Relaxed crystal structures

Mg2SiO4 (Imma), relaxed in r2SCAN+rVV10:
{"group": "Imma", "cell": {"a": 5.69, "b": 11.419, "c": 8.224}, "sites": [["Mg", "4a", 0, 0, 0], ["Mg", "4e", 0, 0.25, 0.0287], ["Mg", "8g", 0.25, 0.6276, 0.25], ["Si", "8h", 0, 0.1198, 0.383], ["O", "4e", 0, 0.25, 0.2822], ["O", "4e", 0, 0.25, 0.782], ["O", "8h", 0, 0.0095, 0.255], ["O", "16j", 0.2393, 0.1227, 0.4928]]}

Ca2GeO4 (Imma), relaxed in r2SCAN+rVV10:
{"group": "Imma", "cell": {"a": 6.344, "b": 12.594, "c": 9.219}, "sites": [["Ca", "4a", 0, 0, 0], ["Ca", "4e", 0, 0.25, 0.0464], ["Ca", "8g", 0.25, 0.6243, 0.25], ["Ge", "8h", 0, 0.121, 0.389], ["O", "4e", 0, 0.25, 0.2976], ["O", "4e", 0, 0.25, 0.7963], ["O", "8h", 0, 0.0196, 0.257], ["O", "16j", 0.2307, 0.1222, 0.4942]]}

Ca2SiO4 (Imma), relaxed in r2SCAN+rVV10:
{"group": "Imma", "cell": {"a": 6.237, "b": 12.231, "c": 9.072}, "sites": [["Ca", "4a", 0, 0, 0], ["Ca", "4e", 0, 0.25, 0.0561], ["Ca", "8g", 0.25, 0.6207, 0.25], ["Si", "8h", 0, 0.124, 0.3915], ["O", "4e", 0, 0.25, 0.3111], ["O", "4e", 0, 0.25, 0.8014], ["O", "8h", 0, 0.0307, 0.2611], ["O", "16j", 0.2187, 0.1215, 0.4906]]}

Mg2SnO4 (Imma), relaxed in r2SCAN+rVV10:
{"group": "Imma", "cell": {"a": 6.027, "b": 12.295, "c": 8.558}, "sites": [["Mg", "4a", 0, 0, 0], ["Mg", "4e", 0, 0.25, 0.0092], ["Mg", "8g", 0.25, 0.6345, 0.25], ["Sn", "8h", 0, 0.1137, 0.3779], ["O", "4e", 0, 0.25, 0.2514], ["O", "4e", 0, 0.25, 0.7695], ["O", "8h", 0, -0.0137, 0.2427], ["O", "16j", 0.2684, 0.1235, 0.5037]]}
